Relaxed crystal structures

MnFeIr (Imm2), relaxed in r2SCAN:
{"group": "Imm2", "cell": {"a": 2.834, "b": 3.579, "c": 8.021}, "sites": [["Ir", "2a", 0, 0, 0], ["Mn", "2a", 0, 0, 0.3346], ["Fe", "2a", 0, 0, 0.6603]]}

MnFeIr (Cmcm), relaxed in r2SCAN:
{"group": "Cmcm", "cell": {"a": 3.67, "b": 11.497, "c": 3.81}, "sites": [["Ir", "4c", 0, 0.0858, 0.25], ["Fe", "4c", 0, 0.4209, 0.25], ["Mn", "4c", 0, 0.75, 0.25]]}

Mn3FeIr2 (P1), relaxed in r2SCAN:
{"group": "P1", "cell": {"a": 4.592, "b": 4.633, "c": 4.634, "alpha": 72.89, "beta": 60.58, "gamma": 80.75}, "sites": [["Mn", "1a", 0, 0, 0], ["Mn", "1a", 0.0019, 0.4993, 0.4978], ["Mn", "1a", 0.3554, 0.018, 0.3019], ["Fe", "1a", 0.3587, 0.5185, 0.802], ["Ir", "1a", 0.6708, 0.0119, 0.6526], ["Ir", "1a", 0.6811, 0.5107, 0.1462]]}

Mn3FeIr2 (Amm2), relaxed in r2SCAN:
{"group": "Amm2", "cell": {"a": 3.792, "b": 3.751, "c": 11.413}, "sites": [["Ir", "2a", 0, 0, 0.086], ["Mn", "2a", 0, 0, 0.4201], ["Mn", "2a", 0, 0, 0.7453], ["Ir", "2b", 0.5, 0, 0.9099], ["Mn", "2b", 0.5, 0, 0.5789], ["Fe", "2b", 0.5, 0, 0.2496]]}

Re3FeIr2 (P-6m2), relaxed in r2SCAN:
{"group": "P-6m2", "cell": {"a": 2.742, "c": 12.933}, "sites": [["Fe", "1a", 0, 0, 0], ["Re", "2h", "1/3", "2/3", 0.161], ["Ir", "2g", 0, 0, 0.33], ["Re", "1d", "1/3", "2/3", 0.5]]}
